Relaxed structures from a DFT study of gaseous AuI; name: gold monoiodide

They can include metastable forms and fragments. An ion may have rearranged or come apart. Learned potentials proposed many of the starting structures.

The neutral form of AuI (1 Au and 1 I atoms, singlet), relaxed in ωB97X-D3(BJ):
2
pbc="F F F"
Au -0.213 -0.506 -1.118
I 0.213 0.506 1.118

The cation of AuI (1 Au and 1 I atoms, charge +1, doublet), relaxed in ωB97X-D3(BJ):
2
pbc="F F F"
Au -0.199 -0.487 -1.136
I 0.199 0.487 1.136

The anion of AuI (1 Au and 1 I atoms, charge -1, doublet), relaxed in ωB97X-D3(BJ):
2
pbc="F F F"
Au -0.253 -0.52 -1.196
I 0.253 0.52 1.196
